Relaxed structures from a DFT study of a vacancy of Sc next to interstitial H in Sc2O3 (Ia-3)

They can include metastable forms and reference structures, such as a clean host or a free molecule. Learned potentials proposed many of the starting structures, and made any amorphous part.

A periodic cell (HO96Sc63), relaxed in HSE06:
160
Lattice="0 9.8249 9.8249 -9.8249 -9.8249 0 0 -9.8249 9.8249" pbc="T T T"
O -1.522 -1.171 1.068
O -3.859 -3.402 1.153
O -6.079 -5.991 1.514
Sc -7.367 -7.376 2.452
Sc -4.57 -4.91 2.455
Sc -2.484 -2.447 2.457
Sc -0.362 0.004 2.468
O -8.639 -8.777 3.391
O -6.078 -3.84 3.396
O -3.755 -1.1 3.434
O -5.972 -8.367 3.745
O -3.86 -6.438 3.743
O -1.07 -1.535 3.74
O -8.28 -6.088 3.838
O -3.404 -3.757 3.836
O -1.474 1.15 3.875
Sc -9.81 -7.372 4.564
Sc -4.92 -2.444 4.561
Sc -7.371 -9.489 4.911
Sc -2.471 -5.255 4.902
Sc -7.358 -4.562 4.918
Sc -2.463 -0.358 4.908
Sc -4.912 -7.371 5.264
Sc -0.013 -2.452 5.254
O -8.305 -11.001 5.963
O -3.387 -8.658 6.002
O -6.418 -6.088 5.977
O -1.517 -3.745 5.977
O -3.393 1.161 5.99
O -8.732 -8.321 6.069
O -1.076 -6.418 6.075
O -5.993 -3.396 6.086
O -3.845 -1.52 6.096
O -1.063 3.392 6.096
O -8.665 -13.679 6.426
O -6.072 -8.764 6.426
O -3.747 -5.982 6.425
O -8.667 -3.842 6.436
O -1.158 -1.072 6.424
Sc -7.377 -12.268 7.357
Sc -9.463 -9.817 7.364
Sc -4.581 -9.827 7.366
Sc -7.332 -7.358 7.407
Sc -2.429 -7.332 7.352
Sc -5.269 -4.929 7.402
Sc -0.358 -4.905 7.377
Sc -7.367 -2.45 7.363
Sc -2.454 -2.453 7.369
Sc -4.552 -0.002 7.372
Sc -2.452 2.45 7.38
Sc -0.363 4.914 7.369
O -8.656 -15.802 8.307
O -6.078 -10.902 8.277
O -1.204 -8.74 8.309
O -8.679 -5.968 8.306
O -3.743 -3.835 8.312
O -6.077 -1.059 8.31
O -1.159 1.069 8.311
O -8.743 -11.345 8.641
O -6.431 -13.572 8.7
O -8.315 -8.654 8.747
O -3.903 -8.249 8.651
O -6.038 -6.359 8.676
O -1.505 -6.064 8.734
O -1.047 -3.385 8.654
O -8.768 -1.507 8.657
O -3.838 1.519 8.664
O -1.087 6.433 8.654
O -3.408 -10.955 8.751
O -6.438 -3.712 8.766
O -3.388 -1.158 8.76
O -1.519 3.748 8.766
H -4.578 -7.659 9.035
Sc -4.923 -12.271 9.462
Sc -9.813 -7.37 9.477
Sc -0.014 -7.364 9.479
Sc -4.9 -2.453 9.466
Sc -7.37 -15.087 9.822
Sc -7.386 -5.248 9.754
Sc -2.426 -4.545 9.827
Sc -7.37 -0.348 9.803
Sc -2.451 0.36 9.822
Sc -2.473 5.26 9.828
Sc -7.359 -10.146 9.857
Sc -2.493 -9.457 9.901
Sc -9.798 -12.277 10.177
Sc -4.915 2.453 10.176
Sc -0.037 7.375 10.159
O -8.368 -3.728 10.85
O -8.284 -13.57 10.888
O -1.511 -1.148 10.897
O -6.424 1.153 10.888
O -3.404 3.741 10.891
O -8.748 -16.252 10.988
O -5.975 -11.343 10.972
O -6.617 -8.722 11.049
O -1.031 -8.321 10.996
O -8.702 -6.424 10.985
O -3.151 -5.976 11.019
O -3.802 -3.348 10.987
O -5.999 -1.533 10.982
O -1.061 1.531 10.996
O -8.67 -10.904 11.345
O -8.666 -1.069 11.335
O -3.749 1.057 11.339
O -1.187 5.972 11.337
O -3.625 -8.893 11.448
O -1.131 -3.798 11.364
O -6.276 -5.421 11.824
Sc -5.262 -9.75 12.237
Sc -4.305 -4.966 12.244
Sc -7.447 -2.433 12.196
Sc -9.466 -14.739 12.293
Sc -7.354 -12.265 12.285
Sc -7.4 -7.438 12.326
Sc -2.476 -7.416 12.264
Sc -9.482 -4.922 12.263
Sc -2.421 -2.42 12.268
Sc -5.261 -0.02 12.266
Sc -0.343 0.005 12.276
Sc -2.466 2.461 12.277
O -6.289 -4.328 12.805
O -3.72 -1.04 13.242
O -1.188 3.845 13.209
O -8.674 -8.76 13.257
O -1.134 -5.969 13.266
O -8.748 -13.221 13.579
O -5.986 -8.278 13.61
O -3.802 -6.453 13.607
O -8.73 -3.402 13.564
O -1.055 -1.501 13.578
O -6.404 -1.297 13.649
O -6.436 -10.979 13.672
O -8.388 -6.097 13.71
O -3.451 -3.734 13.683
O -1.527 1.171 13.665
Sc -0.025 2.449 14.403
Sc -4.818 -2.38 14.451
Sc -2.424 -0.319 14.745
Sc -7.36 -9.481 14.757
Sc -2.429 -5.286 14.759
Sc -7.466 -4.638 14.783
Sc -9.815 -12.283 15.092
Sc -4.904 -7.378 15.106
O -8.319 -10.987 15.815
O -6.446 -6.096 15.818
O -1.529 -3.737 15.806
O -5.997 -3.444 15.753
O -8.768 -8.308 15.923
O -3.844 -1.501 15.917
O -6.079 -8.762 16.273
O -3.745 -5.986 16.27
O -1.171 -1.064 16.258
Sc -9.494 -9.815 17.206
Sc -7.375 -7.38 17.209
Sc -5.268 -4.92 17.174
Sc -2.442 -2.446 17.219
O -3.755 -3.826 18.114
O -5.974 -6.425 18.481
O -8.325 -8.657 18.592

A periodic cell (HO96Sc63, charge -2), relaxed in HSE06:
160
Lattice="0 9.8249 9.8249 -9.8249 -9.8249 0 0 -9.8249 9.8249" pbc="T T T"
O -1.524 -1.174 1.059
O -3.841 -3.4 1.167
O -6.069 -5.96 1.5
Sc -2.456 -2.451 2.449
Sc -7.354 -7.408 2.537
Sc -4.557 -4.925 2.463
Sc -0.346 0.03 2.456
O -8.8 -8.598 3.198
O -6.073 -3.83 3.392
O -3.751 -1.066 3.394
O -5.839 -8.197 3.644
O -1.078 -1.532 3.747
O -3.808 -6.393 3.755
O -1.56 1.154 3.847
O -8.304 -6.04 3.857
O -3.392 -3.733 3.85
Sc -9.766 -7.416 4.554
Sc -4.91 -2.453 4.558
Sc -2.472 -5.279 4.912
Sc -7.37 -4.542 4.911
Sc -2.451 -0.355 4.908
H -7.666 -10.671 5.244
Sc -0.034 -2.49 5.244
Sc -4.981 -7.421 5.274
O -8.265 -11.021 5.932
O -3.358 -8.669 5.977
O -6.442 -6.04 5.973
O -1.523 -3.748 5.984
O -3.4 1.162 5.986
O -1.064 -6.428 6.076
O -5.979 -3.373 6.079
O -3.834 -1.514 6.081
O -1.11 3.433 6.073
O -8.907 -8.211 6.192
O -8.668 -13.666 6.437
O -3.745 -5.979 6.44
O -8.664 -3.832 6.428
O -1.137 -1.078 6.42
O -5.948 -8.599 6.643
Sc -9.461 -9.753 7.328
Sc -7.383 -7.396 7.299
Sc -7.344 -12.316 7.405
Sc -4.564 -9.797 7.362
Sc -2.465 -7.37 7.362
Sc -5.269 -4.923 7.367
Sc -0.356 -4.918 7.371
Sc -7.368 -2.451 7.372
Sc -2.453 -2.449 7.375
Sc -4.557 0.005 7.375
Sc -2.448 2.46 7.36
Sc -0.357 4.906 7.364
O -8.659 -15.81 8.295
O -6.073 -10.921 8.311
O -1.158 -8.755 8.302
O -8.674 -5.954 8.333
O -3.744 -3.835 8.308
O -6.079 -1.06 8.302
O -1.175 1.066 8.312
O -8.746 -11.349 8.627
O -3.81 -8.297 8.68
O -5.978 -6.392 8.674
O -1.068 -3.393 8.657
O -8.761 -1.518 8.658
O -3.851 1.52 8.661
O -1.074 6.424 8.661
O -6.423 -13.585 8.766
O -3.392 -10.999 8.769
O -8.314 -8.662 8.777
O -1.514 -6.071 8.757
O -6.434 -3.732 8.754
O -3.394 -1.162 8.755
O -1.526 3.743 8.756
Sc -9.823 -17.187 9.483
Sc -4.9 -12.281 9.474
Sc -9.818 -7.368 9.465
Sc -4.923 -2.448 9.475
Sc -7.368 -15.107 9.848
Sc -7.367 -10.176 9.803
Sc -2.456 -9.467 9.825
Sc -7.372 -5.266 9.814
Sc -2.458 -4.555 9.827
Sc -7.368 -0.356 9.848
Sc -2.467 0.363 9.835
Sc -2.456 5.26 9.827
Sc -9.821 -12.274 10.168
Sc -4.916 -7.359 10.165
Sc -9.82 -2.461 10.185
Sc -4.928 2.436 10.205
O -8.303 -13.556 10.887
O -6.429 -8.662 10.889
O -3.398 -6.072 10.892
O -8.319 -3.76 10.893
O -1.513 -1.162 10.889
O -6.441 1.156 10.889
O -3.392 3.742 10.898
O -8.764 -16.217 10.974
O -5.975 -11.34 10.99
O -1.102 -8.296 10.968
O -8.754 -6.443 10.997
O -3.846 -3.392 10.988
O -6 -1.529 10.974
O -1.069 1.521 10.991
O -8.657 -10.885 11.325
O -3.756 -8.754 11.347
O -6.078 -5.991 11.349
O -1.163 -3.834 11.333
O -8.667 -1.086 11.339
O -3.744 1.06 11.34
O -1.169 5.975 11.347
Sc -9.471 -14.748 12.282
Sc -7.369 -12.277 12.274
Sc -5.266 -9.82 12.274
Sc -7.365 -7.369 12.274
Sc -2.451 -7.369 12.286
Sc -9.466 -4.919 12.276
Sc -4.559 -4.914 12.286
Sc -2.464 -2.45 12.283
Sc -7.351 -2.435 12.307
Sc -0.356 0.004 12.274
Sc -2.477 2.448 12.292
Sc -5.322 0.016 12.379
O -8.657 -8.762 13.218
O -1.169 -5.978 13.21
O -6.084 -3.894 13.233
O -3.733 -1.062 13.227
O -1.154 3.837 13.221
O -8.755 -13.198 13.565
O -5.982 -8.308 13.572
O -3.848 -6.432 13.575
O -8.766 -3.414 13.58
O -1.063 -1.515 13.567
O -6.397 -1.257 13.649
O -6.432 -10.985 13.666
O -8.304 -6.088 13.67
O -3.39 -3.748 13.651
O -1.508 1.161 13.665
Sc -4.935 -2.443 14.383
Sc -0.003 2.455 14.379
Sc -7.37 -9.47 14.736
Sc -2.447 -5.268 14.73
Sc -7.369 -4.567 14.741
Sc -2.462 -0.358 14.741
Sc -4.911 -7.37 15.092
Sc -0.002 -2.452 15.091
O -8.306 -10.985 15.805
O -6.436 -6.088 15.81
O -1.522 -3.732 15.799
O -8.756 -8.309 15.9
O -5.985 -3.415 15.918
O -3.838 -1.524 15.906
O -6.078 -8.76 16.251
O -3.762 -5.987 16.254
O -1.159 -1.071 16.259
Sc -9.471 -9.822 17.2
Sc -7.371 -7.374 17.202
Sc -5.265 -4.929 17.201
Sc -2.461 -2.451 17.194
O -3.747 -3.851 18.134
O -5.985 -6.444 18.485
O -8.311 -8.66 18.581

A periodic cell (HO96Sc63, charge -4), relaxed in HSE06:
160
Lattice="0 9.8249 9.8249 -9.8249 -9.8249 0 0 -9.8249 9.8249" pbc="T T T"
O -1.497 -1.158 1.079
O -3.833 -3.369 1.228
O -6.066 -5.97 1.522
Sc -4.536 -4.903 2.447
Sc -2.446 -2.454 2.445
Sc -7.362 -7.361 2.464
Sc -0.341 0.007 2.452
O -8.654 -8.742 3.4
O -6.068 -3.843 3.397
O -3.75 -1.064 3.4
O -5.97 -8.304 3.759
O -3.843 -6.428 3.757
O -1.06 -1.507 3.753
O -1.523 1.158 3.85
O -8.304 -6.066 3.855
O -3.391 -3.746 3.864
Sc -4.914 -2.462 4.551
Sc -0.033 2.483 4.564
Sc -7.349 -9.482 4.917
Sc -2.461 -5.274 4.912
Sc -7.378 -4.536 4.922
Sc -2.461 -0.366 4.906
Sc -4.903 -7.377 5.289
Sc -0.01 -2.456 5.264
O -8.352 -10.98 5.971
O -3.369 -8.597 5.992
O -6.428 -6.068 5.982
O -1.54 -3.748 5.976
O -3.405 1.103 5.971
O -8.757 -8.304 6.078
O -1.064 -6.425 6.075
O -5.96 -3.391 6.079
O -3.849 -1.54 6.077
O -1.111 3.331 6.077
O -8.722 -13.678 6.42
O -6.08 -8.735 6.442
O -3.746 -5.96 6.434
O -1.18 -1.075 6.43
O -8.597 -3.832 6.456
Sc -0.37 4.962 7.338
Sc -7.406 -12.288 7.384
Sc -4.549 -9.881 7.4
Sc -9.474 -9.823 7.362
Sc -7.374 -7.372 7.362
Sc -2.454 -7.38 7.38
Sc -5.274 -4.913 7.364
Sc -0.366 -4.92 7.364
Sc -2.463 -2.462 7.363
Sc -7.38 -2.445 7.371
Sc -4.561 -0.009 7.369
Sc -2.441 2.419 7.362
O -8.667 -15.8 8.302
O -6.149 -10.898 8.289
O -1.158 -8.746 8.328
O -8.659 -6.003 8.297
O -3.748 -3.849 8.285
O -6.072 -1.06 8.318
O -1.161 1.021 8.323
O -1.075 -3.395 8.645
O -6.494 -13.573 8.714
O -8.804 -11.327 8.665
O -3.819 -8.223 8.672
O -5.989 -6.424 8.659
O -8.746 -1.497 8.667
O -3.395 -1.18 8.75
O -3.854 1.473 8.67
O -8.307 -8.665 8.75
O -1.507 -6.072 8.765
O -6.425 -3.75 8.761
O -1.537 3.676 8.752
O -0.865 6.227 8.791
O -3.598 -10.859 8.96
Sc -9.818 -17.199 9.484
Sc -4.862 -12.311 9.455
Sc -4.92 -2.461 9.459
Sc -0.012 2.458 9.454
Sc -7.343 -15.086 9.792
Sc -7.367 -10.196 9.813
Sc -2.485 -9.482 9.825
Sc -7.393 -5.27 9.811
Sc -2.456 -4.56 9.816
Sc -7.373 -0.341 9.832
Sc -2.463 0.351 9.827
Sc -2.426 5.276 9.769
Sc -9.823 -12.287 10.176
Sc -4.906 -7.366 10.18
Sc -4.908 2.476 10.167
Sc 0 7.34 10.168
O -1.502 -1.16 10.846
O -8.304 -13.572 10.893
O -6.436 -8.667 10.882
O -3.394 -6.074 10.893
O -8.282 -3.758 10.917
O -3.854 -3.404 10.928
O -6.425 1.171 10.908
O -3.383 3.745 10.915
O -8.741 -16.25 10.996
O -6.003 -11.353 10.991
O -1.057 -8.292 11.015
O -8.768 -6.436 10.983
O -5.976 -1.523 10.983
O -1.075 1.518 10.985
O -8.665 -10.9 11.343
O -6.092 -5.992 11.33
O -1.155 -3.854 11.298
O -3.747 1.068 11.346
O -3.758 -8.733 11.368
O -8.635 -1.056 11.358
O -1.153 6.006 11.427
Sc -2.463 -2.441 12.244
Sc -9.483 -14.733 12.301
Sc -7.372 -12.288 12.276
Sc -5.27 -9.839 12.257
Sc -7.373 -7.372 12.277
Sc -2.451 -7.344 12.312
Sc -9.47 -4.906 12.283
Sc -4.552 -4.909 12.266
Sc -7.338 -2.451 12.306
Sc -5.261 -0.033 12.308
Sc -0.371 -0.012 12.283
Sc -2.463 2.451 12.278
O -8.667 -8.768 13.214
O -1.157 -5.998 13.194
O -6.066 -3.875 13.227
O -3.748 -1.111 13.156
O -1.166 3.836 13.226
O -3.312 -3.773 13.488
O -1.073 -1.537 13.501
O -8.735 -13.208 13.57
O -5.992 -8.32 13.558
O -3.875 -6.423 13.584
O -8.757 -3.394 13.576
O -1.529 1.166 13.647
O -6.424 -10.991 13.661
O -8.32 -6.092 13.658
O -6.456 -1.157 13.652
Sc -0.014 2.432 14.38
Sc -4.796 -2.575 14.497
Sc -7.366 -9.47 14.744
Sc -7.384 -4.552 14.741
Sc -2.487 -0.37 14.788
Sc -2.576 -5.153 14.854
Sc -4.909 -7.384 15.098
Sc -0.056 -2.425 15.101
O -1.306 -3.854 15.63
H -3.987 -3.987 15.663
O -8.223 -10.978 15.831
O -6.423 -6.066 15.775
O -4.02 -1.305 15.796
O -8.733 -8.282 15.892
O -6.162 -3.312 15.877
O -1.034 -0.865 16.052
O -6.074 -8.757 16.256
O -3.773 -6.162 16.338
Sc -5.154 -4.796 17.075
Sc -9.482 -9.825 17.165
Sc -7.344 -7.338 17.199
O -3.853 -4.02 18.344
O -5.998 -6.456 18.493
O -8.292 -8.635 18.593

A periodic cell (HO96Sc63), relaxed in DD-r2SCAN (23.5% exact exchange):
160
Lattice="0 9.7988 9.7988 -9.7988 -9.7988 0 0 -9.7988 9.7988" pbc="T T T"
O -1.517 -1.166 1.067
O -3.849 -3.391 1.153
O -6.063 -5.971 1.513
Sc -7.347 -7.355 2.448
Sc -4.559 -4.895 2.452
Sc -2.477 -2.438 2.452
Sc -0.359 0.006 2.464
O -8.615 -8.752 3.385
O -6.062 -3.829 3.39
O -3.746 -1.093 3.426
O -5.954 -8.341 3.738
O -3.849 -6.418 3.736
O -1.067 -1.529 3.732
O -8.258 -6.07 3.831
O -3.394 -3.744 3.83
O -1.471 1.15 3.868
Sc -9.783 -7.35 4.557
Sc -4.907 -2.436 4.554
Sc -7.349 -9.464 4.901
Sc -2.463 -5.237 4.893
Sc -7.339 -4.55 4.908
Sc -2.456 -0.352 4.897
Sc -0.012 -2.443 5.241
Sc -4.899 -7.349 5.252
O -8.282 -10.97 5.949
O -3.377 -8.633 5.991
O -6.401 -6.07 5.965
O -1.513 -3.732 5.963
O -3.382 1.161 5.976
O -8.707 -8.295 6.057
O -1.072 -6.399 6.062
O -5.975 -3.385 6.073
O -3.835 -1.514 6.082
O -1.059 3.385 6.082
O -8.641 -13.64 6.412
O -6.055 -8.74 6.413
O -3.736 -5.963 6.412
O -8.643 -3.83 6.422
O -1.155 -1.065 6.409
Sc -7.356 -12.234 7.339
Sc -9.439 -9.789 7.347
Sc -2.424 -7.31 7.338
Sc -7.347 -2.441 7.346
Sc -4.569 -9.798 7.352
Sc -7.312 -7.337 7.392
Sc -5.252 -4.914 7.387
Sc -0.354 -4.889 7.36
Sc -2.447 -2.444 7.352
Sc -4.542 0 7.356
Sc -2.444 2.446 7.363
Sc -0.358 4.903 7.353
O -8.632 -15.757 8.287
O -6.062 -10.87 8.259
O -1.201 -8.715 8.29
O -8.654 -5.95 8.287
O -3.732 -3.822 8.292
O -6.061 -1.053 8.291
O -1.156 1.068 8.292
O -8.72 -11.312 8.621
O -3.891 -8.224 8.636
O -1.044 -3.372 8.633
O -8.745 -1.502 8.636
O -3.828 1.518 8.643
O -1.083 6.417 8.634
O -6.414 -13.533 8.682
O -3.397 -10.925 8.731
O -8.293 -8.629 8.728
O -6.019 -6.341 8.66
O -1.5 -6.046 8.715
O -6.421 -3.699 8.747
O -3.378 -1.153 8.741
O -1.514 3.739 8.746
H -4.556 -7.641 9.036
Sc -4.909 -12.236 9.443
Sc -4.887 -2.444 9.446
Sc -9.786 -7.348 9.457
Sc -0.013 -7.342 9.459
Sc -7.363 -5.231 9.736
Sc -7.349 -15.042 9.798
Sc -7.338 -10.114 9.832
Sc -2.42 -4.533 9.802
Sc -7.351 -0.343 9.781
Sc -2.443 0.359 9.799
Sc -2.466 5.247 9.804
Sc -2.485 -9.431 9.875
Sc -4.901 2.449 10.149
Sc -0.036 7.358 10.133
Sc -9.772 -12.241 10.15
O -8.343 -3.717 10.825
O -8.263 -13.531 10.861
O -5.958 -11.311 10.948
O -1.507 -1.143 10.87
O -6.407 1.153 10.861
O -3.394 3.733 10.865
O -8.725 -16.207 10.962
O -6.593 -8.691 11.018
O -1.026 -8.296 10.97
O -8.68 -6.405 10.96
O -3.149 -5.964 10.986
O -3.795 -3.339 10.962
O -5.982 -1.527 10.957
O -1.057 1.529 10.97
O -8.646 -10.871 11.318
O -1.13 -3.788 11.335
O -8.643 -1.063 11.308
O -3.738 1.056 11.312
O -1.183 5.958 11.311
O -3.614 -8.867 11.421
O -6.267 -5.401 11.799
Sc -5.245 -9.722 12.208
Sc -2.468 -7.395 12.234
Sc -4.296 -4.953 12.212
Sc -9.458 -4.907 12.234
Sc -7.426 -2.426 12.17
Sc -2.415 -2.413 12.239
Sc -5.244 -0.018 12.236
Sc -0.339 0.007 12.246
Sc -2.459 2.456 12.248
Sc -9.442 -14.697 12.262
Sc -7.334 -12.23 12.255
Sc -7.377 -7.412 12.295
O -6.271 -4.309 12.782
O -8.65 -8.734 13.224
O -1.134 -5.952 13.23
O -3.711 -1.036 13.209
O -1.184 3.838 13.177
O -8.726 -13.183 13.546
O -8.707 -3.39 13.531
O -1.052 -1.495 13.545
O -6.419 -10.948 13.639
O -5.97 -8.253 13.577
O -3.794 -6.433 13.573
O -3.439 -3.723 13.648
O -6.389 -1.29 13.618
O -1.524 1.17 13.633
O -8.363 -6.079 13.675
Sc -4.807 -2.375 14.415
Sc -0.025 2.444 14.369
Sc -7.341 -9.455 14.719
Sc -2.423 -5.267 14.722
Sc -7.444 -4.625 14.746
Sc -2.418 -0.315 14.71
Sc -9.789 -12.248 15.052
Sc -4.891 -7.356 15.067
O -5.981 -3.432 15.716
O -8.296 -10.955 15.776
O -6.428 -6.077 15.777
O -1.525 -3.724 15.765
O -8.745 -8.282 15.883
O -3.835 -1.495 15.878
O -6.062 -8.736 16.234
O -3.733 -5.967 16.23
O -1.168 -1.058 16.218
Sc -5.251 -4.905 17.132
Sc -9.47 -9.787 17.163
Sc -7.354 -7.358 17.166
Sc -2.436 -2.437 17.175
O -3.745 -3.815 18.068
O -5.956 -6.406 18.434
O -8.302 -8.631 18.546

A periodic cell (HO96Sc63, charge -2), relaxed in DD-r2SCAN (23.5% exact exchange):
160
Lattice="0 9.7988 9.7988 -9.7988 -9.7988 0 0 -9.7988 9.7988" pbc="T T T"
O -1.52 -1.173 1.057
O -3.832 -3.393 1.166
O -6.054 -5.945 1.498
Sc -2.45 -2.447 2.444
Sc -7.335 -7.389 2.53
Sc -4.548 -4.914 2.459
Sc -0.343 0.026 2.451
O -8.773 -8.582 3.195
O -6.058 -3.822 3.384
O -3.741 -1.065 3.386
O -5.822 -8.175 3.634
O -3.799 -6.379 3.748
O -1.075 -1.53 3.737
O -8.283 -6.025 3.848
O -3.382 -3.725 3.842
O -1.556 1.151 3.838
Sc -9.741 -7.398 4.546
Sc -4.897 -2.448 4.549
Sc -2.465 -5.264 4.901
Sc -7.35 -4.534 4.899
Sc -2.444 -0.354 4.897
H -7.651 -10.62 5.238
Sc -0.032 -2.482 5.23
Sc -4.967 -7.402 5.258
O -8.242 -10.987 5.918
O -3.349 -8.647 5.962
O -6.424 -6.026 5.958
O -1.519 -3.739 5.969
O -3.391 1.158 5.971
O -1.06 -6.412 6.062
O -5.963 -3.365 6.065
O -3.825 -1.512 6.066
O -1.106 3.42 6.057
O -8.883 -8.191 6.177
O -8.644 -13.627 6.421
O -3.735 -5.965 6.425
O -8.641 -3.824 6.413
O -1.134 -1.076 6.405
O -5.936 -8.583 6.622
Sc -4.555 -9.775 7.343
Sc -9.437 -9.731 7.311
Sc -7.364 -7.378 7.282
Sc -2.458 -7.352 7.344
Sc -5.253 -4.911 7.348
Sc -2.441 2.451 7.342
Sc -0.354 4.89 7.344
Sc -7.324 -12.282 7.384
Sc -0.352 -4.906 7.353
Sc -7.349 -2.447 7.354
Sc -2.446 -2.445 7.356
Sc -4.547 0.003 7.356
O -8.635 -15.768 8.274
O -6.056 -10.892 8.29
O -1.155 -8.734 8.281
O -8.65 -5.94 8.311
O -3.734 -3.827 8.286
O -6.064 -1.059 8.281
O -1.173 1.059 8.292
O -8.723 -11.321 8.604
O -1.065 -3.385 8.635
O -8.739 -1.516 8.635
O -3.841 1.515 8.638
O -1.07 6.404 8.639
O -6.406 -13.55 8.744
O -3.382 -10.972 8.747
O -3.801 -8.277 8.657
O -5.963 -6.379 8.651
O -1.509 -6.057 8.735
O -6.417 -3.724 8.733
O -3.385 -1.161 8.733
O -1.523 3.731 8.734
O -8.291 -8.639 8.757
Sc -9.793 -7.351 9.443
Sc -9.796 -17.144 9.461
Sc -4.887 -12.251 9.452
Sc -4.91 -2.443 9.453
Sc -7.349 -15.066 9.822
Sc -7.347 -10.148 9.778
Sc -2.449 -9.447 9.8
Sc -7.352 -5.252 9.789
Sc -2.452 -4.547 9.801
Sc -7.349 -0.355 9.823
Sc -2.461 0.357 9.81
Sc -2.449 5.241 9.803
Sc -9.794 -12.243 10.139
Sc -4.903 -7.342 10.136
Sc -9.795 -2.457 10.157
Sc -4.915 2.428 10.177
O -8.74 -16.178 10.947
O -8.28 -13.521 10.858
O -6.412 -8.641 10.862
O -1.098 -8.276 10.941
O -3.389 -6.058 10.863
O -8.296 -3.751 10.865
O -5.983 -1.526 10.947
O -1.509 -1.162 10.86
O -6.425 1.152 10.859
O -3.383 3.729 10.87
O -5.958 -11.312 10.962
O -8.731 -6.428 10.969
O -3.837 -3.384 10.96
O -1.066 1.516 10.964
O -8.633 -10.857 11.296
O -3.745 -8.734 11.317
O -6.062 -5.976 11.319
O -1.16 -3.826 11.304
O -8.645 -1.084 11.31
O -3.735 1.053 11.312
O -1.166 5.956 11.318
Sc -7.349 -12.246 12.243
Sc -5.25 -9.796 12.243
Sc -7.345 -7.351 12.243
Sc -9.443 -4.907 12.244
Sc -0.353 0.002 12.242
Sc -9.447 -14.71 12.25
Sc -2.444 -7.351 12.254
Sc -4.55 -4.902 12.254
Sc -7.334 -2.43 12.276
Sc -2.458 -2.445 12.251
Sc -5.308 0.013 12.346
Sc -2.471 2.439 12.262
O -8.633 -8.741 13.184
O -1.167 -5.964 13.175
O -6.069 -3.885 13.199
O -3.723 -1.061 13.192
O -1.152 3.826 13.187
O -8.732 -13.163 13.529
O -5.965 -8.287 13.537
O -3.839 -6.417 13.539
O -8.744 -3.406 13.545
O -1.059 -1.514 13.531
O -6.415 -10.958 13.632
O -8.281 -6.074 13.636
O -3.381 -3.74 13.617
O -6.381 -1.253 13.614
O -1.504 1.156 13.631
Sc -4.922 -2.437 14.348
Sc -0.003 2.446 14.344
Sc -7.35 -9.449 14.698
Sc -2.441 -5.254 14.692
Sc -7.35 -4.558 14.702
Sc -2.455 -0.357 14.702
Sc -0.002 -2.447 15.049
Sc -4.898 -7.352 15.051
O -8.283 -10.958 15.763
O -6.419 -6.073 15.769
O -1.518 -3.724 15.757
O -8.733 -8.288 15.86
O -5.968 -3.407 15.877
O -3.828 -1.523 15.866
O -6.063 -8.739 16.209
O -3.75 -5.972 16.211
O -1.157 -1.069 16.216
Sc -2.454 -2.448 17.149
Sc -9.448 -9.798 17.155
Sc -7.351 -7.356 17.157
Sc -5.249 -4.918 17.156
O -3.737 -3.844 18.087
O -5.968 -6.429 18.437
O -8.289 -8.638 18.533
